Relaxed surfaces of FeCoSi2 (P21/m)

Miller indices refer to the conventional cell with roughly a = 5.1 Å, b = 3.1 Å, c = 5.6 Å, beta = 90.2°. A slab's termination, or an adsorbate's site, needn't be the most stable one. Unless it was free, the lattice is the bulk crystal's, which may come from another functional.

A (011) slab (20 Co, 20 Fe and 40 Si atoms), relaxed in r2SCAN:
80
Lattice="8.5882 0 0 -1.8016 8.3455 0 0 0 26.199" pbc="T T F"
Si 0.169 2.099 7.177
Si 3.562 6.272 7.177
Si 5.738 3.584 7.4
Si 0.543 7.757 7.4
Fe 3.54 4.072 7.736
Fe -1.655 8.245 7.736
Co -0.735 4.033 7.832
Co 2.658 8.205 7.832
Co 2.232 1.542 8.061
Fe 6.668 1.595 8.066
Co 5.625 5.715 8.061
Fe 1.473 5.767 8.066
Si 4.396 1.986 8.588
Si 1.409 3.573 8.593
Si -0.798 6.159 8.588
Si 4.802 7.746 8.593
Si 7.756 2.926 9.749
Si 2.561 7.099 9.749
Si 1.283 0.285 9.752
Si 4.676 4.458 9.752
Fe 7.658 0.728 10.28
Fe 2.463 4.901 10.28
Co 3.443 0.741 10.368
Co 6.836 4.914 10.368
Co 1.265 2.434 10.628
Fe 5.592 2.475 10.605
Fe 0.397 6.647 10.605
Co 4.658 6.607 10.628
Si 5.589 0.287 11.308
Si 3.401 2.894 11.266
Si 0.394 4.459 11.308
Si 6.795 7.066 11.266
Si 0.272 1.094 12.285
Si 6.74 3.697 12.289
Si 3.665 5.267 12.285
Si 1.545 7.87 12.289
Co 2.442 1.539 12.944
Co 5.835 5.712 12.944
Fe 6.68 1.529 12.99
Fe 1.485 5.702 12.99
Fe 4.622 3.248 13.209
Fe -0.572 7.421 13.209
Co 0.273 3.238 13.255
Co 3.666 7.41 13.255
Si 4.562 1.079 13.91
Si 2.442 3.682 13.914
Si -0.633 5.252 13.91
Si 5.836 7.855 13.914
Si 2.32 0.318 14.891
Si 7.901 1.883 14.933
Si 5.714 4.49 14.891
Si 2.706 6.056 14.933
Co 1.449 2.342 15.571
Fe 5.711 2.302 15.594
Fe 0.516 6.475 15.594
Co 4.842 6.515 15.571
Co -0.729 4.036 15.831
Co 2.665 8.208 15.831
Fe 3.645 4.049 15.919
Fe -1.55 8.221 15.919
Si 6.626 0.319 16.447
Si 1.431 4.491 16.447
Si 3.546 1.851 16.45
Si 6.94 6.024 16.45
Si 1.305 1.204 17.606
Si 6.906 2.79 17.611
Si 4.699 5.376 17.606
Si 1.711 6.963 17.611
Co 0.482 3.235 18.138
Fe 4.634 3.182 18.133
Fe -0.56 7.355 18.133
Co 3.876 7.408 18.138
Co 3.449 0.744 18.367
Co 6.842 4.917 18.367
Fe 7.762 0.705 18.463
Fe 2.567 4.878 18.463
Si 5.564 1.193 18.799
Si 0.37 5.365 18.799
Si 2.545 2.678 19.022
Si 5.938 6.851 19.022
